Relaxed structures from a DFT study of one Sr atom on free-standing monolayer 1H-MoS2 with a vacancy of one Mo and all its six S neighbours

They can include metastable forms and reference structures, such as a clean host or a free molecule. Learned potentials proposed many of the starting structures, and made any amorphous part.

A slab (Mo26S48Sr, net moment 2 μB), relaxed in r2SCAN+rVV10:
75
Lattice="14.2758 8.2421 0 -14.2758 8.2421 0 0 0 17" pbc="T T F"
S -2.908 1.679 6.826
S -7.876 4.547 6.827
S -4.697 4.508 6.837
S 4.687 4.498 6.836
S 7.875 4.548 6.812
S -1.542 4.553 6.775
S 1.542 4.551 6.773
S -9.577 7.272 6.783
S -6.349 7.301 6.831
S -3.158 7.348 6.826
S 6.333 7.303 6.827
S 9.561 7.3 6.776
S -0.001 7.39 6.811
S 3.152 7.35 6.827
S -11.384 9.879 6.835
S -8.041 10.051 6.84
S -4.79 10.079 6.827
S 4.778 10.089 6.832
S 8.023 10.055 6.837
S -1.552 10.176 6.835
S 1.551 10.18 6.84
S -3.17 12.873 6.773
S 3.189 12.899 6.783
S 0.028 13.161 6.835
Mo -1.347 2.767 8.31
Mo 1.335 2.77 8.31
Mo -0.001 5.516 8.347
Mo 9.498 5.485 8.347
Mo -11.207 7.966 8.343
Mo 11.206 8.025 8.31
Mo -1.732 13.943 8.31
Mo 1.773 13.964 8.343
Mo -4.605 2.658 8.366
Mo 4.596 2.655 8.377
Mo -9.484 5.475 8.373
Mo -6.298 5.454 8.384
Mo -3.134 5.478 8.359
Mo 3.132 5.478 8.358
Mo 6.295 5.454 8.375
Mo -7.973 8.218 8.371
Mo -4.763 8.242 8.379
Mo 4.757 8.246 8.38
Mo 7.964 8.217 8.359
Mo -1.576 8.305 8.374
Mo 1.571 8.305 8.377
Mo -6.407 10.971 8.377
Mo -3.179 11.032 8.358
Mo 3.172 11.037 8.371
Mo 6.403 10.968 8.384
Mo -0.002 11.175 8.377
S -2.757 1.591 9.906
S -4.673 4.504 9.915
S -1.52 4.509 9.897
S 1.517 4.511 9.897
S 4.674 4.506 9.915
S -7.883 4.551 9.939
S 7.897 4.562 9.918
S -9.599 7.296 9.922
S -6.353 7.309 9.927
S -3.152 7.331 9.92
S 3.148 7.33 9.92
S 6.351 7.306 9.921
S 9.611 7.304 9.897
S -0.003 7.363 9.917
S -11.543 9.818 9.905
S -8.04 10.045 9.916
S 8.038 10.037 9.915
S -4.774 10.092 9.92
S 4.769 10.09 9.927
S -1.566 10.183 9.915
S 1.556 10.182 9.915
S -3.148 12.914 9.897
S 3.157 12.906 9.922
S 0.002 13.328 9.905
Sr -0.001 0 10.227
